Relaxed surfaces of MnCoP2 (Pmc21)

Miller indices refer to the conventional cell with roughly a = 3.3 Å, b = 5.7 Å, c = 5.1 Å. A slab's termination, or an adsorbate's site, needn't be the most stable one. Unless it was free, the lattice is the bulk crystal's, which may come from another functional.

A (102) slab (20 Co, 20 Mn and 40 P atoms), relaxed in RPBE with the first 40 atoms held:
80
Lattice="8.2679 0 0 0 11.46 0 0 0 23.8292" pbc="T T F"
P 4.541 0.971 5.851
P 0.407 4.759 5.851
P 4.541 6.701 5.851
P 0.407 10.489 5.851
Mn 2.382 0.297 6.224
Mn 6.516 5.433 6.224
Mn 2.382 6.027 6.224
Mn 6.516 11.163 6.224
Co 3.591 2.475 7.25
Co 7.725 3.255 7.25
Co 3.591 8.205 7.25
Co 7.725 8.985 7.25
P 1.301 1.967 7.277
P 5.435 3.763 7.277
P 1.301 7.697 7.277
P 5.435 9.493 7.277
P 7.119 1.139 7.844
P 2.986 4.591 7.844
P 7.119 6.869 7.844
P 2.986 10.321 7.844
Mn 4.82 0.245 8.121
Mn 0.686 5.485 8.121
Mn 4.82 5.975 8.121
Mn 0.686 11.215 8.121
Co 6.06 2.574 9.154
Co 1.926 3.156 9.154
Co 6.06 8.304 9.154
Co 1.926 8.886 9.154
P 3.797 1.877 9.401
P 7.931 3.853 9.401
P 3.797 7.607 9.401
P 7.931 9.583 9.401
P 1.322 1.02 9.916
P 5.456 4.71 9.916
P 1.322 6.75 9.916
P 5.456 10.44 9.916
Mn 7.331 0.273 10.157
Mn 3.197 5.457 10.157
Mn 7.331 6.003 10.157
Mn 3.197 11.187 10.157
Co 0.365 2.563 11.186
Co 4.499 3.167 11.186
Co 0.365 8.293 11.186
Co 4.499 8.897 11.186
P 6.349 1.867 11.402
P 2.215 3.863 11.402
P 6.349 7.597 11.402
P 2.215 9.593 11.402
P 3.857 1.041 11.903
P 7.991 4.689 11.903
P 3.857 6.771 11.903
P 7.991 10.419 11.903
Mn 1.583 0.262 12.194
Mn 5.717 5.468 12.194
Mn 1.583 5.992 12.194
Mn 5.717 11.198 12.194
Co 2.855 2.596 13.109
Co 6.989 3.134 13.109
Co 2.855 8.326 13.109
Co 6.989 8.864 13.109
P 0.565 1.835 13.507
P 4.699 3.895 13.507
P 0.565 7.565 13.507
P 4.699 9.625 13.507
P 6.382 1.006 14.035
P 2.248 4.724 14.035
P 6.382 6.736 14.035
P 2.248 10.454 14.035
Mn 4.087 0.372 14.181
Mn 8.221 5.358 14.181
Mn 4.087 6.102 14.181
Mn 8.221 11.088 14.181
Co 5.348 2.588 15.051
Co 1.214 3.142 15.051
Co 5.348 8.318 15.051
Co 1.214 8.871 15.051
P 3.189 2.081 15.424
P 7.323 3.649 15.424
P 3.189 7.811 15.424
P 7.323 9.379 15.424

A (102) slab with O added as an adsorbate (20 Co, 20 Mn, 1 O and 40 P atoms, net moment 0.3 μB), relaxed in RPBE with the first 40 atoms held:
81
Lattice="8.2679 0 0 0 11.46 0 0 0 23.8292" pbc="T T F"
P 3.194 2.074 5.9
P 7.328 3.656 5.9
P 3.194 7.804 5.9
P 7.328 9.386 5.9
Co 5.351 2.59 6.286
Co 1.217 3.14 6.286
Co 5.351 8.32 6.286
Co 1.217 8.87 6.286
Mn 4.101 0.367 7.14
Mn 8.235 5.363 7.14
Mn 4.101 6.097 7.14
Mn 8.235 11.093 7.14
P 6.39 1.003 7.298
P 2.256 4.727 7.298
P 6.39 6.733 7.298
P 2.256 10.457 7.298
P 0.58 1.832 7.832
P 4.714 3.898 7.832
P 0.58 7.561 7.832
P 4.714 9.628 7.832
Co 2.876 2.596 8.206
Co 7.01 3.134 8.206
Co 2.876 8.326 8.206
Co 7.01 8.864 8.206
Mn 1.6 0.273 9.159
Mn 5.734 5.457 9.159
Mn 1.6 6.003 9.159
Mn 5.734 11.187 9.159
P 3.859 1.02 9.401
P 7.993 4.71 9.401
P 3.859 6.75 9.401
P 7.993 10.44 9.401
P 6.334 1.877 9.916
P 2.2 3.853 9.916
P 6.334 7.607 9.916
P 2.2 9.583 9.916
Co 0.329 2.574 10.163
Co 4.463 3.156 10.163
Co 0.329 8.304 10.163
Co 4.463 8.886 10.163
Mn 7.319 0.281 11.189
Mn 3.187 5.452 11.19
Mn 7.318 6.01 11.194
Mn 3.183 11.179 11.191
P 1.322 1.045 11.438
P 5.459 4.681 11.435
P 1.322 6.773 11.433
P 5.457 10.415 11.436
P 3.8 1.873 11.93
P 7.932 3.853 11.928
P 3.797 7.609 11.928
P 7.937 9.598 11.921
Co 6.048 2.558 12.134
Co 1.905 3.169 12.138
Co 6.051 8.3 12.147
Co 1.897 8.895 12.152
Mn 4.813 0.236 13.215
Mn 0.673 5.485 13.209
Mn 4.808 5.971 13.205
Mn 0.674 11.23 13.216
P 7.092 1.13 13.485
P 2.962 4.594 13.48
P 7.097 6.864 13.486
P 2.973 10.315 13.465
P 1.274 1.959 14.029
P 5.415 3.757 14.028
P 1.292 7.676 14.021
P 5.426 9.495 14.044
Co 3.553 2.49 14.068
Co 7.697 3.243 14.069
Co 3.573 8.206 14.073
Co 7.724 8.983 14.061
Mn 2.389 0.292 15.072
Mn 6.493 5.425 15.104
Mn 2.363 6.021 15.11
Mn 6.437 11.216 15.16
P 4.51 1.018 15.457
P 0.383 4.744 15.473
P 4.519 6.694 15.475
P 0.543 10.339 15.495
O 7.747 10.993 16.528

A (102) slab with O added as an adsorbate (20 Co, 20 Mn, 1 O and 40 P atoms, net moment 0.1 μB), relaxed in RPBE with the first 40 atoms held:
81
Lattice="8.2679 0 0 0 11.46 0 0 0 23.8292" pbc="T T F"
P 4.541 0.971 5.851
P 0.407 4.759 5.851
P 4.541 6.701 5.851
P 0.407 10.489 5.851
Mn 2.382 0.297 6.224
Mn 6.516 5.433 6.224
Mn 2.382 6.027 6.224
Mn 6.516 11.163 6.224
Co 3.591 2.475 7.25
Co 7.725 3.255 7.25
Co 3.591 8.205 7.25
Co 7.725 8.985 7.25
P 1.301 1.967 7.277
P 5.435 3.763 7.277
P 1.301 7.697 7.277
P 5.435 9.493 7.277
P 7.119 1.139 7.844
P 2.986 4.591 7.844
P 7.119 6.869 7.844
P 2.986 10.321 7.844
Mn 4.82 0.245 8.121
Mn 0.686 5.485 8.121
Mn 4.82 5.975 8.121
Mn 0.686 11.215 8.121
Co 6.06 2.574 9.154
Co 1.926 3.156 9.154
Co 6.06 8.304 9.154
Co 1.926 8.886 9.154
P 3.797 1.877 9.401
P 7.931 3.853 9.401
P 3.797 7.607 9.401
P 7.931 9.583 9.401
P 1.322 1.02 9.916
P 5.456 4.71 9.916
P 1.322 6.75 9.916
P 5.456 10.44 9.916
Mn 7.331 0.273 10.157
Mn 3.197 5.457 10.157
Mn 7.331 6.003 10.157
Mn 3.197 11.187 10.157
Co 0.368 2.562 11.189
Co 4.505 3.168 11.189
Co 0.356 8.29 11.183
Co 4.483 8.9 11.178
P 6.349 1.866 11.399
P 2.222 3.855 11.399
P 6.351 7.61 11.423
P 2.206 9.591 11.407
P 3.861 1.039 11.899
P 8.001 4.686 11.894
P 3.866 6.767 11.908
P 7.987 10.41 11.908
Mn 1.574 0.257 12.189
Mn 5.734 5.473 12.197
Mn 1.594 5.984 12.187
Mn 5.723 11.195 12.198
Co 2.859 2.588 13.109
Co 6.985 3.145 13.102
Co 2.859 8.323 13.135
Co 7.053 8.849 13.178
P 0.564 1.838 13.51
P 4.698 3.894 13.509
P 0.609 7.557 13.474
P 4.701 9.635 13.454
P 6.38 1.029 14.01
P 2.254 4.721 14.033
P 2.241 10.439 14.011
P 6.379 6.731 14.053
Mn 4.076 0.363 14.191
Mn 8.23 5.363 14.171
Mn 4.088 6.084 14.174
Mn 8.199 11.101 14.154
Co 5.281 8.325 15.003
Co 5.352 2.59 15.051
Co 1.22 3.145 15.053
Co 1.248 8.83 15.081
P 3.196 2.092 15.428
P 7.329 3.655 15.415
P 3.18 7.769 15.432
P 7.055 9.538 15.502
O 8.171 8.888 16.45
